Relaxed structures from a DFT study of the intrinsic stacking fault on (111) in a random diamond-cubic Ge0.75Sn0.25 alloy

They can include metastable forms and reference structures, such as a clean host or a free molecule. Learned potentials proposed many of the starting structures, and made any amorphous part.

The alloy (108 Ge and 36 Sn atoms), relaxed in r2SCAN:
144
Lattice="12.5237 -7.2305 0 0 14.4611 0 -2.0873 1.2051 20.483" pbc="T T T"
Ge 0.009 9.572 0.326
Ge 4.019 9.606 0.344
Ge 6.116 -1.159 0.351
Ge 0.062 2.419 0.431
Sn 4.155 2.362 0.427
Ge 8.392 2.487 0.419
Ge 1.987 6.015 0.405
Sn 6.15 6.015 0.45
Ge 2.134 13.205 0.422
Ge 10.567 -1.224 0.504
Sn 10.605 5.982 0.511
Ge 8.462 -4.659 0.593
Ge 8.429 2.548 2.894
Ge 2.009 5.894 2.946
Ge 10.598 -1.286 2.988
Ge 2.059 -1.16 2.973
Sn 6.169 -1.187 2.98
Ge 0.013 2.394 2.964
Sn 0.013 9.617 2.987
Sn 4.156 9.708 2.982
Ge 8.428 -4.805 3.086
Ge 4.061 2.39 3.082
Ge 6.359 6.048 3.067
Ge 10.459 6.087 3.135
Ge 0.023 0.033 3.708
Ge 10.509 -3.623 3.829
Sn 8.505 0.09 3.769
Ge 10.388 3.713 3.794
Ge 6.375 -3.67 3.893
Ge 4.031 0.067 3.893
Ge 2.026 3.581 3.851
Ge 0.056 7.101 3.902
Sn 4.137 7.105 3.942
Ge 8.368 7.256 3.864
Ge 2.071 10.987 3.927
Sn 6.26 3.589 3.968
Ge 10.487 -3.489 6.32
Sn 0.169 0.09 6.298
Ge 8.195 7.172 6.34
Ge 4.175 0.139 6.358
Sn 10.316 3.546 6.41
Ge 2.114 3.705 6.369
Ge 0.073 7.159 6.409
Ge 2.158 10.705 6.4
Ge 6.344 10.732 6.361
Sn 8.297 -0.009 6.534
Ge 6.195 3.657 6.618
Ge 4.181 7.178 6.57
Sn 10.328 8.487 7.14
Ge 8.347 -2.553 7.16
Ge 2.239 1.381 7.189
Ge 0.047 4.815 7.233
Ge 2.119 8.345 7.238
Sn 4.236 -2.369 7.269
Ge 10.552 1.077 7.292
Ge 6.137 1.292 7.348
Ge 4.134 4.829 7.349
Ge 8.23 4.88 7.332
Ge 6.245 8.4 7.254
Sn 0.101 12.002 7.369
Ge 10.485 1.231 9.727
Ge 0.141 4.826 9.728
Ge 2.189 8.35 9.725
Sn 8.196 -2.483 9.791
Sn 2.155 1.23 9.813
Ge 6.091 1.189 9.822
Ge 4.211 4.808 9.848
Ge 8.342 4.951 9.806
Ge 6.245 8.409 9.757
Sn 10.407 -5.982 9.905
Ge 4.111 12.035 9.92
Ge 0.019 12.136 9.989
Ge 4.191 9.599 10.478
Sn 8.293 2.416 10.618
Ge 0.049 2.537 10.623
Ge 2.156 5.99 10.62
Ge 6.253 6.06 10.566
Sn 10.507 -1.197 10.676
Ge 6.092 -1.13 10.703
Ge 10.44 5.991 10.746
Sn 0.086 9.616 10.68
Ge 4.23 2.502 10.779
Ge 8.187 9.552 10.774
Ge 2.082 13.223 10.774
Ge 1.963 5.924 13.13
Sn 4.247 9.689 13.093
Ge 8.344 -4.786 13.228
Ge 6.243 -1.103 13.189
Sn 0.011 2.455 13.243
Sn 6.384 5.95 13.216
Ge 10.478 6.07 13.225
Ge 10.369 -1.18 13.307
Ge 2.066 -1.093 13.253
Ge 8.247 2.311 13.278
Ge 4.172 2.419 13.269
Ge -0.035 9.462 13.269
Ge 6.361 -3.47 13.886
Ge 10.347 -3.547 13.997
Ge -0.04 7.115 14.021
Ge 4.149 0.034 14.067
Ge 8.314 -0.002 14.086
Ge 6.242 3.467 14.103
Ge 2.165 3.645 14.148
Sn 10.396 3.566 14.128
Sn 4.047 7.14 14.15
Ge 8.507 7.316 14.091
Sn 1.989 10.89 14.148
Ge -0.009 14.421 14.098
Sn 6.134 -3.489 16.467
Sn 10.513 -3.682 16.621
Ge 4.117 0.045 16.568
Ge 8.302 0.178 16.581
Ge 6.148 3.562 16.571
Sn 0.012 7.212 16.649
Ge 8.525 7.225 16.563
Ge 0.035 14.379 16.609
Ge 2.123 3.572 16.669
Ge 10.552 3.559 16.748
Ge 4.031 7.105 16.769
Ge 2.05 10.857 16.775
Sn 6.277 8.353 17.331
Ge 4.026 -2.29 17.392
Ge 2.059 1.174 17.411
Ge 6.186 1.22 17.369
Ge 10.362 1.232 17.523
Ge 4.147 4.728 17.5
Sn 8.339 4.759 17.463
Ge 10.545 8.305 17.528
Ge 0.014 12.042 17.538
Sn 8.336 -2.251 17.614
Ge 0.128 4.748 17.55
Ge 2.115 8.491 17.601
Ge 2.018 1.101 19.937
Sn 6.274 1.181 20.045
Ge 10.419 1.181 20.036
Ge 4.259 4.752 19.993
Ge -0.058 4.875 20.039
Sn 4.15 12.039 20.028
Ge -0.073 12.055 20.034
Ge -1.906 1.237 20.054
Ge 8.39 4.723 20.102
Ge 1.893 8.454 20.081
Sn 6.321 8.589 20.091
Ge 8.434 -2.369 20.247

The alloy (108 Ge and 36 Sn atoms), relaxed in r2SCAN:
144
Lattice="12.5237 -7.2305 0 0 14.4611 0 0 -2.4102 20.4815" pbc="T T T"
Ge 2.083 5.95 0.281
Ge 8.454 -4.794 0.404
Ge 2.109 -1.162 0.422
Ge 0.095 2.348 0.407
Ge 4.093 2.412 0.429
Ge 6.108 6.002 0.351
Sn 0.019 9.618 0.434
Ge 10.586 -1.275 0.451
Sn 6.116 -1.124 0.5
Sn 8.336 2.572 0.455
Ge 4.106 9.531 0.488
Ge 10.597 6.041 0.564
Ge 10.543 -1.081 2.912
Ge 0.162 2.291 2.922
Sn 8.283 -4.809 3.02
Ge 2.09 -1.205 2.96
Ge 4.105 2.274 2.962
Sn 2.085 5.997 2.954
Sn 6.235 6.083 2.99
Ge 4.108 9.67 3.007
Ge 6.119 -1.194 3.131
Ge 8.454 2.466 3.073
Ge 12.514 2.466 3.085
Ge 10.545 6.009 3.073
Ge 2.074 10.885 3.688
Sn 10.626 -3.539 3.781
Ge 0.07 -0.013 3.833
Ge 12.485 0.106 3.795
Ge 6.108 -3.55 3.872
Ge 4.089 -0.024 3.889
Sn 8.357 -0.013 3.945
Ge 2.128 3.475 3.869
Ge 10.46 3.636 3.89
Ge 8.478 7.152 3.877
Ge 4.142 7.355 3.932
Sn 6.223 3.488 3.962
Ge 6.26 -3.475 6.342
Ge 0.041 0.133 6.324
Ge 8.436 7.105 6.348
Sn 2.232 10.941 6.284
Sn 12.408 -0.061 6.412
Ge 4.183 0.095 6.391
Ge 2.146 3.545 6.392
Ge 10.286 3.557 6.359
Ge 4.238 7.082 6.4
Sn 10.395 -3.625 6.54
Ge 8.286 0.046 6.604
Ge 6.264 3.561 6.585
Ge 10.426 -6.166 7.162
Ge 4.314 -2.239 7.176
Ge 2.119 1.209 7.241
Ge 4.195 4.727 7.237
Sn 12.408 4.883 7.157
Ge 8.224 -2.321 7.337
Ge 6.219 1.21 7.348
Ge 10.318 1.264 7.336
Ge 0.115 4.703 7.3
Ge 8.331 4.784 7.259
Sn 6.323 8.474 7.252
Sn 2.19 8.395 7.367
Ge 2.222 1.216 9.732
Ge 4.269 4.736 9.726
Ge 0.045 4.853 9.735
Sn 10.28 -6.093 9.793
Sn 4.241 -2.384 9.803
Ge 8.184 -2.426 9.819
Ge 6.299 1.19 9.844
Ge 10.432 1.336 9.809
Ge 8.33 4.796 9.759
Sn 12.49 4.869 9.917
Ge 6.197 8.421 9.909
Ge 2.108 8.524 9.986
Ge 6.277 5.984 10.474
Sn 10.38 -1.194 10.635
Ge 2.138 -1.08 10.62
Ge 4.244 2.374 10.611
Ge 8.34 2.442 10.558
Ge 8.176 -4.75 10.71
Sn 0.069 2.42 10.681
Sn 2.169 6.003 10.687
Ge 0.01 9.605 10.746
Ge 6.323 -1.117 10.773
Ge 10.269 5.943 10.776
Ge 4.169 9.611 10.77
Ge 4.054 2.309 13.116
Sn 6.339 6.075 13.09
Ge 8.327 -4.729 13.202
Sn 2.102 -1.168 13.238
Sn 8.475 2.332 13.203
Ge 10.43 6.068 13.226
Ge 0.053 9.683 13.225
Ge 4.15 9.757 13.248
Ge 12.465 -4.801 13.311
Ge 10.334 -1.295 13.302
Ge 6.268 -1.198 13.265
Ge 2.044 5.842 13.278
Ge 8.446 7.367 13.924
Ge 12.441 -7.168 13.997
Ge 2.057 3.494 14.029
Ge 10.598 3.706 14.049
Ge 6.228 -3.579 14.071
Ge 10.406 -3.621 14.072
Ge 8.323 -0.134 14.13
Ge 4.257 0.03 14.118
Sn 6.139 3.522 14.132
Sn 4.072 7.276 14.125
Ge 2.082 10.807 14.119
Sn 12.488 -0.04 14.161
Ge 10.612 3.611 16.503
Sn 8.223 7.342 16.519
Ge 6.183 -3.561 16.573
Ge 10.395 -3.437 16.554
Sn 0.086 -0.081 16.623
Ge 4.212 -0.035 16.623
Ge 8.219 -0.029 16.613
Ge 2.122 10.769 16.645
Ge 6.123 3.493 16.746
Sn 2.118 3.593 16.662
Ge 4.139 7.248 16.742
Ge 0.13 7.195 16.793
Ge 8.272 -2.4 17.318
Sn 8.382 4.695 17.348
Ge 4.137 -2.397 17.429
Ge 6.093 8.561 17.383
Ge 12.454 -2.383 17.498
Ge 2.236 1.111 17.542
Ge 6.182 1.134 17.527
Sn 10.431 1.186 17.469
Ge 0.072 11.9 17.534
Sn 10.449 -5.858 17.607
Ge 4.233 4.898 17.579
Ge 2.143 8.431 17.585
Sn 8.467 -2.447 19.954
Ge 4.032 -2.3 19.965
Ge 2.097 1.162 20.037
Ge 6.086 1.232 20.039
Ge 0.03 4.698 19.992
Sn 6.234 8.34 20.005
Ge 10.481 1.385 20.1
Ge 4.093 4.805 20.057
Sn 8.398 4.754 20.127
Ge 2.194 8.497 20.097
Ge 0.047 12.018 20.071
Ge 10.543 -6.056 20.236

The alloy (108 Ge and 36 Sn atoms), relaxed in r2SCAN:
144
Lattice="12.5237 -7.2305 0 0 14.4611 0 2.0873 1.2051 20.4852" pbc="T T T"
Ge 8.436 -4.691 0.405
Ge 10.54 -1.276 0.385
Ge 0.075 2.416 0.447
Ge 4.173 2.444 0.43
Ge 2.094 5.973 0.382
Ge 4.08 9.521 0.355
Ge 0.042 9.558 0.375
Sn 2.134 13.26 0.411
Ge 6.181 -1.144 0.516
Sn 8.321 2.499 0.485
Ge 6.069 5.988 0.496
Sn 10.587 6.009 0.485
Ge 12.613 2.51 2.859
Ge 2.214 5.914 2.903
Ge 12.605 -4.849 3.002
Sn 10.372 -1.196 3.006
Ge 6.188 -1.129 3.026
Ge 4.163 2.399 2.963
Ge 6.154 5.878 3.004
Sn 4.156 9.611 3.001
Sn 8.35 9.743 3.027
Ge 8.219 2.422 3.122
Ge 10.582 6.06 3.098
Ge 2.075 13.322 3.068
Ge 4.144 0.044 3.716
Sn 12.699 0.08 3.79
Ge 2.13 3.597 3.793
Ge 2.016 10.954 3.769
Ge 10.589 -3.681 3.901
Ge 8.206 0.073 3.875
Ge 6.171 3.572 3.891
Ge 4.182 7.085 3.889
Sn 8.318 7.105 3.914
Ge 12.56 7.264 3.896
Ge 6.224 10.993 3.926
Sn 10.456 3.585 3.959
Sn 4.308 0.094 6.307
Ge 8.353 0.136 6.343
Ge 2.117 3.745 6.298
Ge 10.54 -3.736 6.365
Ge 6.269 3.696 6.39
Ge 4.219 7.154 6.4
Ge 12.381 7.182 6.365
Ge 6.32 10.705 6.397
Sn 1.953 10.788 6.391
Ge 8.355 7.175 6.548
Sn 12.476 -0.009 6.551
Ge 10.376 3.656 6.614
Ge 12.521 -2.55 7.178
Sn 1.968 1.278 7.175
Ge 6.403 1.364 7.179
Ge 4.198 4.811 7.23
Ge 6.282 8.337 7.214
Sn 8.412 -2.375 7.25
Ge 10.307 1.291 7.348
Ge 8.304 4.826 7.335
Ge 12.404 4.884 7.341
Ge 2.195 8.325 7.298
Ge 10.416 8.397 7.254
Sn 4.261 12.001 7.366
Ge 4.304 4.824 9.724
Ge 6.359 8.347 9.706
Ge 2.132 8.478 9.731
Sn 12.374 -2.48 9.807
Sn 6.332 1.224 9.803
Ge 10.266 1.186 9.824
Ge 8.385 4.81 9.835
Ge 12.52 4.955 9.815
Ge 10.418 8.409 9.757
Ge 8.287 -2.426 9.907
Sn 2.054 1.259 9.935
Ge 4.187 12.136 9.989
Ge 8.364 9.599 10.462
Sn 12.463 2.422 10.628
Ge 4.234 2.534 10.622
Ge 6.326 5.988 10.603
Ge 10.428 6.059 10.558
Ge 10.268 -1.134 10.712
Sn 2.161 6.048 10.675
Sn 4.266 9.615 10.682
Ge 12.353 -4.904 10.792
Ge 6.256 -1.242 10.766
Ge 8.407 2.505 10.77
Ge 2.097 13.227 10.766
Ge 6.136 5.923 13.115
Sn 8.429 9.693 13.075
Ge 12.518 -4.778 13.245
Ge 6.241 -1.096 13.245
Ge 10.424 -1.109 13.203
Sn 4.202 2.449 13.239
Sn 10.567 5.948 13.204
Ge 12.416 2.32 13.289
Ge 8.354 2.427 13.261
Ge 2.032 6.065 13.303
Ge 4.151 9.457 13.273
Ge 2.142 13.309 13.252
Ge 10.529 -3.476 13.922
Ge 8.319 0.04 14.043
Ge 2.016 3.693 13.964
Ge 4.145 7.113 14.04
Ge 4.187 -0.036 14.135
Ge 12.497 0.006 14.088
Ge 10.41 3.48 14.129
Ge 6.347 3.65 14.139
Sn 8.226 7.139 14.11
Ge 12.675 7.318 14.091
Sn 2.053 10.793 14.124
Sn 6.174 10.886 14.142
Sn 10.29 -3.504 16.513
Ge 8.28 0.059 16.531
Ge 12.491 0.187 16.581
Sn 2.197 3.56 16.576
Ge 10.305 3.577 16.611
Ge 12.678 7.222 16.558
Ge 4.239 -0.073 16.667
Ge 6.306 3.586 16.656
Ge 8.206 7.102 16.718
Sn 4.203 7.206 16.681
Ge 2.212 10.783 16.74
Ge 6.238 10.85 16.766
Ge 10.344 1.207 17.326
Ge 8.18 -2.253 17.389
Sn 10.427 8.324 17.375
Ge 2.174 1.093 17.472
Ge 6.283 1.219 17.462
Ge 8.286 4.765 17.528
Sn 12.529 4.755 17.467
Ge 2.031 8.467 17.549
Ge 4.202 12.014 17.538
Sn 12.54 -2.262 17.558
Ge 4.324 4.732 17.579
Ge 6.332 8.483 17.596
Sn 8.286 -2.37 20.023
Sn 10.448 1.095 19.973
Ge 2.155 1.325 19.961
Ge 6.358 1.303 20.019
Ge 8.229 4.89 20.04
Ge 4.16 11.935 20.025
Ge 4.205 4.796 20.088
Ge 12.653 4.755 20.1
Ge 2.112 8.372 20.073
Ge 6.189 8.385 20.079
Ge 12.633 -2.416 20.174
Sn 10.329 8.454 20.156

The alloy (108 Ge and 36 Sn atoms), relaxed in r2SCAN:
144
Lattice="12.5237 -7.2305 0 0 14.4611 0 0 -2.4102 20.4825" pbc="T T T"
Ge 2.126 8.41 0.253
Ge 8.466 -2.485 0.352
Ge 4.084 -2.331 0.428
Ge 2.061 1.234 0.403
Sn 6.108 1.177 0.42
Ge 10.595 1.196 0.434
Ge 4.107 4.838 0.405
Ge 0.108 4.857 0.408
Ge 6.124 8.404 0.406
Ge 10.59 -5.961 0.455
Sn 8.323 4.697 0.497
Sn 0.015 12.072 0.47
Ge 10.559 -6.197 2.944
Sn 8.249 -2.441 2.945
Ge 4.098 -2.297 2.945
Ge 10.512 1.277 2.932
Ge 4.096 4.821 2.941
Ge 0.129 4.857 2.911
Sn 2.092 8.448 2.914
Ge 2.08 1.226 2.959
Ge 6.105 1.186 3.054
Ge 8.469 4.77 3.116
Sn 6.254 8.369 3.052
Ge 0.015 12.104 3.125
Ge 12.451 -0.033 3.737
Ge 2.103 10.961 3.705
Sn 10.555 -3.718 3.776
Ge 0.081 0.016 3.849
Ge 2.106 3.613 3.815
Ge 8.517 7.136 3.841
Ge 6.069 -3.555 3.858
Ge 4.1 0.036 3.868
Sn 8.338 0.14 3.95
Sn 6.232 3.637 3.943
Ge 10.518 3.595 3.869
Ge 4.123 7.077 3.916
Ge 6.259 -3.457 6.339
Ge 8.464 7.119 6.344
Sn 2.245 10.929 6.309
Sn 12.406 -0.069 6.381
Ge 0.032 0.143 6.352
Ge 4.189 0.092 6.393
Ge 10.294 3.53 6.358
Ge 2.149 3.574 6.376
Ge 4.241 7.018 6.411
Sn 10.386 -3.641 6.552
Ge 8.276 0.077 6.617
Ge 6.263 3.588 6.588
Ge 10.428 -6.167 7.217
Ge 4.319 -2.236 7.196
Ge 2.122 1.224 7.224
Sn 12.409 4.876 7.163
Sn 6.32 8.469 7.228
Ge 8.225 -2.305 7.326
Ge 10.327 1.253 7.346
Ge 0.11 4.704 7.29
Ge 4.193 4.705 7.29
Ge 8.344 4.789 7.254
Ge 6.213 1.232 7.353
Sn 2.197 8.367 7.355
Ge 2.227 1.23 9.723
Ge 0.04 4.855 9.727
Sn 10.277 -6.096 9.838
Sn 4.242 -2.382 9.815
Ge 8.181 -2.414 9.811
Ge 10.439 1.331 9.815
Ge 4.271 4.726 9.764
Ge 8.34 4.8 9.758
Ge 6.296 1.204 9.851
Sn 12.489 4.872 9.925
Ge 6.194 8.422 9.893
Ge 2.107 8.516 9.982
Ge 6.283 5.989 10.472
Sn 10.378 -1.195 10.64
Ge 2.139 -1.066 10.613
Ge 4.241 2.372 10.64
Ge 8.349 2.448 10.554
Ge 8.166 -4.736 10.705
Sn 0.075 2.43 10.681
Sn 2.165 5.999 10.692
Ge 0.011 9.608 10.749
Ge 6.321 -1.105 10.773
Ge 10.271 5.936 10.805
Ge 4.169 9.607 10.768
Ge 4.048 2.305 13.144
Sn 6.346 6.083 13.087
Ge 8.324 -4.714 13.198
Sn 2.103 -1.161 13.233
Sn 8.484 2.336 13.2
Ge 0.048 9.684 13.229
Ge 12.467 -4.787 13.309
Ge 10.333 -1.295 13.304
Ge 6.261 -1.19 13.265
Ge 2.049 5.84 13.282
Ge 10.432 6.062 13.255
Ge 4.152 9.752 13.251
Ge 8.448 7.382 13.918
Ge 12.447 -7.156 13.987
Ge 6.226 -3.571 14.072
Ge 10.407 -3.618 14.082
Ge 8.318 -0.133 14.119
Ge 4.252 0.025 14.147
Sn 12.492 -0.045 14.148
Ge 2.053 3.497 14.054
Sn 6.148 3.524 14.118
Ge 10.597 3.695 14.095
Sn 4.078 7.269 14.136
Ge 2.08 10.806 14.105
Sn 8.218 7.361 16.507
Ge 6.182 -3.555 16.575
Ge 10.399 -3.442 16.571
Sn 0.099 -0.058 16.605
Ge 8.217 -0.036 16.594
Ge 10.605 3.599 16.564
Ge 2.117 10.768 16.625
Ge 4.209 -0.04 16.663
Ge 6.135 3.489 16.727
Sn 2.11 3.596 16.692
Ge 0.135 7.181 16.771
Ge 4.141 7.232 16.76
Ge 8.278 -2.392 17.329
Sn 8.365 4.726 17.342
Ge 4.123 -2.421 17.436
Ge 6.087 8.572 17.386
Ge 12.45 -2.374 17.533
Ge 6.197 1.143 17.523
Sn 10.434 1.131 17.464
Ge 0.085 11.936 17.508
Sn 10.454 -5.872 17.603
Ge 2.235 1.123 17.578
Ge 4.252 4.866 17.579
Ge 2.132 8.428 17.56
Ge 3.985 -2.456 19.952
Sn 8.458 -2.435 19.958
Ge 0.037 -2.324 20.006
Ge 6.105 1.234 20.011
Ge 0.055 4.807 20.024
Ge 4.153 4.778 20.037
Ge 2.164 8.398 20.041
Sn 6.229 8.475 20
Ge 10.461 1.086 20.082
Ge 2.111 1.186 20.062
Sn 8.39 4.921 20.098
Ge 10.57 -5.993 20.22

The alloy (108 Ge and 36 Sn atoms), relaxed in r2SCAN:
144
Lattice="12.5237 -7.2305 0 0 14.4611 0 2.0873 1.2051 20.4841" pbc="T T T"
Ge 2.133 8.415 0.239
Ge 8.475 -2.491 0.446
Ge 2.054 1.232 0.406
Sn 6.14 1.212 0.415
Ge 10.564 1.181 0.407
Ge 0.082 4.817 0.422
Ge 4.124 4.833 0.415
Sn 12.552 4.839 0.419
Ge 6.112 8.407 0.371
Ge 4.087 12.1 0.434
Ge 10.602 -5.923 0.453
Sn 8.296 4.682 0.503
Ge 12.59 -2.57 2.926
Ge 10.312 1.179 2.88
Ge 10.631 8.421 2.948
Sn 2.13 8.497 2.892
Ge 4.146 12.163 2.95
Ge 2.12 1.219 2.955
Ge 4.17 4.786 2.968
Sn 6.161 8.47 3.001
Sn 8.362 -2.411 3.079
Ge 6.222 1.269 3.059
Ge 8.236 4.705 3.122
Ge 12.591 4.917 3.053
Ge 4.182 0.052 3.686
Ge 10.578 -3.733 3.838
Sn 12.393 -0.095 3.775
Ge 8.299 0.139 3.833
Ge 2.138 3.594 3.783
Ge 12.615 7.257 3.833
Ge 2.123 11.003 3.766
Ge 6.181 3.613 3.912
Ge 4.131 7.091 3.922
Sn 8.477 7.201 3.905
Ge 6.104 10.93 3.913
Sn 10.465 3.588 3.956
Ge 10.55 -3.742 6.341
Sn 4.301 0.073 6.297
Ge 8.393 0.178 6.329
Ge 2.117 3.738 6.309
Ge 12.381 7.178 6.33
Ge 6.274 3.707 6.419
Ge 4.22 7.156 6.43
Ge 6.307 10.693 6.402
Sn 2.003 10.803 6.399
Sn 12.436 -0.032 6.555
Ge 10.375 3.654 6.625
Ge 8.392 7.204 6.559
Ge 12.521 -2.564 7.199
Sn 8.418 -2.363 7.216
Sn 1.966 1.266 7.173
Ge 6.405 1.359 7.163
Ge 4.196 4.811 7.247
Ge 6.293 8.334 7.231
Ge 8.316 4.846 7.341
Ge 12.416 4.883 7.314
Ge 2.176 8.32 7.27
Ge 10.442 8.408 7.271
Ge 10.316 1.306 7.394
Sn 4.287 12.005 7.417
Ge 4.304 4.825 9.736
Ge 6.365 8.342 9.72
Ge 2.112 8.47 9.711
Sn 12.367 -2.49 9.825
Sn 6.33 1.218 9.792
Ge 8.388 4.818 9.843
Ge 12.524 4.953 9.794
Ge 10.432 8.414 9.769
Ge 8.284 -2.422 9.886
Ge 10.266 1.196 9.857
Sn 2.051 1.252 9.934
Ge 4.193 12.135 10.027
Ge 8.368 9.604 10.457
Sn 12.465 2.43 10.642
Ge 4.23 2.53 10.618
Ge 6.327 5.986 10.621
Ge 10.437 6.059 10.557
Ge 10.257 -1.135 10.715
Sn 2.155 6.045 10.676
Sn 4.251 9.601 10.675
Ge 12.359 -4.911 10.813
Ge 6.263 -1.24 10.78
Ge 8.393 2.508 10.775
Ge 2.088 13.22 10.764
Ge 6.137 5.921 13.134
Sn 8.432 9.7 13.07
Ge 10.414 -1.107 13.207
Sn 4.191 2.448 13.234
Sn 10.574 5.946 13.202
Ge 2.131 13.299 13.246
Ge 12.522 -4.782 13.264
Ge 6.243 -1.093 13.258
Ge 12.422 2.325 13.302
Ge 8.342 2.425 13.266
Ge 2.03 6.06 13.303
Ge 4.14 9.452 13.272
Ge 10.533 -3.472 13.921
Ge 2.015 3.695 13.989
Ge 4.141 7.112 14.047
Ge 4.17 -0.039 14.114
Ge 8.315 0.045 14.072
Ge 12.498 0.003 14.078
Ge 10.405 3.478 14.12
Ge 6.336 3.642 14.148
Sn 8.239 7.146 14.106
Ge 12.681 7.313 14.104
Sn 6.172 10.884 14.135
Sn 2.059 10.796 14.156
Sn 10.302 -3.495 16.507
Ge 4.211 -0.071 16.634
Ge 8.268 0.063 16.571
Ge 12.49 0.183 16.564
Sn 2.19 3.569 16.609
Ge 10.306 3.574 16.597
Ge 12.691 7.219 16.57
Ge 6.291 3.576 16.663
Ge 8.231 7.114 16.716
Sn 4.196 7.211 16.686
Ge 2.223 10.79 16.782
Ge 6.242 10.851 16.762
Ge 10.361 1.21 17.323
Ge 8.188 -2.265 17.394
Sn 10.457 8.339 17.374
Ge 2.172 1.099 17.503
Ge 6.218 1.196 17.461
Sn 12.519 4.748 17.47
Ge 8.281 4.763 17.493
Ge 4.226 12.043 17.543
Sn 12.53 -2.247 17.582
Ge 4.327 4.746 17.59
Ge 2.016 8.463 17.555
Ge 6.339 8.477 17.567
Sn 10.534 1.147 19.949
Sn 8.336 -2.361 20.012
Ge 6.089 1.157 19.992
Ge 2.12 1.301 19.997
Ge 8.188 4.86 19.966
Ge 6.237 8.383 20.022
Ge 4.26 12.006 20.011
Ge 12.536 4.699 20.091
Ge 4.201 4.801 20.078
Ge 2.14 8.405 20.058
Sn 10.488 8.533 20.138
Ge 12.634 -2.366 20.192

The alloy (108 Ge and 36 Sn atoms), relaxed in r2SCAN:
144
Lattice="12.5237 -7.2305 0 0 14.4611 0 -2.0873 1.2051 20.4819" pbc="T T T"
Ge 2.101 8.419 0.267
Ge 6.136 8.401 0.346
Ge 8.473 -2.518 0.395
Ge 2.071 1.241 0.375
Sn 6.098 1.189 0.379
Ge 10.62 1.185 0.439
Ge 4.1 4.82 0.372
Sn 0.042 12.049 0.439
Ge 10.58 -5.917 0.497
Sn 8.313 4.701 0.487
Ge 0.079 4.86 0.455
Ge 4.066 12.104 0.481
Ge 2.094 1.216 2.908
Ge 10.544 1.294 2.934
Ge 4.073 4.711 2.884
Sn 1.973 8.503 2.928
Ge 10.57 -6.039 3.012
Sn 8.383 -2.506 3.006
Ge 4.095 -2.346 3.029
Ge 6.101 1.185 3.001
Ge 0.033 4.82 2.989
Sn 6.346 8.428 2.963
Ge 8.461 4.812 3.104
Ge 0.042 12.104 3.08
Ge 0.088 0.018 3.69
Ge 4.108 0.031 3.829
Sn 8.35 0.146 3.785
Ge 2.071 3.586 3.798
Ge 10.536 3.638 3.784
Ge 8.527 7.193 3.835
Ge 10.587 -3.685 3.855
Sn 4.134 7.09 3.949
Ge -0.105 7.18 3.883
Ge 6.133 10.892 3.881
Ge 2.064 10.955 3.908
Sn 6.231 3.626 3.954
Ge 10.489 -3.498 6.347
Sn 0.155 0.093 6.298
Ge 4.188 0.144 6.329
Ge 2.134 3.699 6.348
Ge 8.22 7.17 6.325
Sn 10.351 3.542 6.417
Ge 0.039 7.181 6.409
Ge 2.172 10.684 6.401
Ge 6.304 10.752 6.364
Sn 8.28 0.006 6.559
Ge 6.169 3.669 6.622
Ge 4.179 7.168 6.586
Ge 8.332 -2.55 7.151
Ge 2.243 1.376 7.168
Ge 0.056 4.82 7.213
Ge 2.111 8.336 7.245
Ge 6.248 8.401 7.231
Sn 10.324 8.486 7.184
Sn 4.218 -2.351 7.292
Ge 10.537 1.084 7.325
Ge 8.234 4.873 7.306
Ge 6.123 1.305 7.366
Ge 4.124 4.83 7.373
Sn 0.126 12.004 7.379
Ge 0.152 4.83 9.714
Ge 2.188 8.346 9.733
Ge 6.253 8.41 9.742
Sn 8.189 -2.483 9.789
Sn 2.164 1.227 9.798
Ge 6.085 1.197 9.84
Ge 10.472 1.235 9.753
Ge 8.348 4.945 9.788
Sn 10.406 -5.983 9.94
Ge 4.208 4.811 9.864
Ge 4.102 12.046 9.937
Ge 0.028 12.135 9.999
Ge 4.199 9.601 10.463
Sn 8.287 2.424 10.64
Ge 0.062 2.537 10.609
Ge 2.156 5.99 10.632
Ge 6.263 6.059 10.551
Sn 10.512 -1.205 10.668
Ge 6.091 -1.128 10.715
Ge 10.445 5.98 10.748
Sn 0.086 9.612 10.688
Ge 4.226 2.505 10.79
Ge 8.181 9.555 10.788
Ge 2.08 13.231 10.795
Ge 1.961 5.92 13.139
Sn 4.263 9.694 13.077
Ge 8.339 -4.783 13.245
Ge 6.243 -1.102 13.204
Sn 0.019 2.448 13.228
Sn 6.394 5.946 13.202
Ge 10.482 6.061 13.228
Ge 10.379 -1.182 13.299
Ge 2.062 -1.087 13.273
Ge 8.246 2.322 13.302
Ge 4.168 2.424 13.278
Ge -0.032 9.455 13.278
Ge 6.356 -3.465 13.923
Ge 10.358 -3.548 13.978
Ge -0.037 7.111 14.04
Ge 4.143 0.046 14.079
Ge 8.322 0 14.077
Ge 6.231 3.478 14.125
Sn 4.057 7.145 14.119
Ge 8.509 7.31 14.086
Sn 1.999 10.884 14.134
Ge -0.019 14.423 14.114
Ge 2.157 3.642 14.156
Sn 10.406 3.566 14.152
Sn 6.125 -3.48 16.514
Sn 10.53 -3.681 16.594
Ge 4.098 0.066 16.578
Ge 8.31 0.181 16.566
Ge 6.13 3.574 16.601
Ge 8.518 7.213 16.556
Ge 0.016 14.388 16.633
Ge 2.109 3.576 16.674
Ge 4.042 7.116 16.731
Sn 0.019 7.212 16.675
Ge 10.569 3.563 16.777
Ge 2.062 10.849 16.755
Sn 6.286 8.342 17.334
Ge 3.998 -2.261 17.397
Ge 2.031 1.183 17.439
Ge 6.193 1.218 17.355
Ge 10.366 1.233 17.529
Sn 8.344 4.746 17.47
Ge 4.108 4.763 17.502
Ge 10.506 8.324 17.529
Ge 0.052 12.04 17.542
Sn 8.371 -2.25 17.585
Ge 0.129 4.746 17.574
Ge 2.15 8.484 17.587
Ge 10.458 -5.932 20.037
Sn 4.136 -2.36 20.013
Ge 1.894 1.134 19.955
Sn 6.379 1.159 19.995
Ge 4.017 4.856 19.976
Ge -2.03 8.408 20.02
Ge 0.09 12 20.014
Ge 8.372 4.693 20.09
Ge -0.001 4.81 20.058
Ge 2.048 8.393 20.052
Sn 6.329 8.539 20.087
Ge 8.48 -2.368 20.197
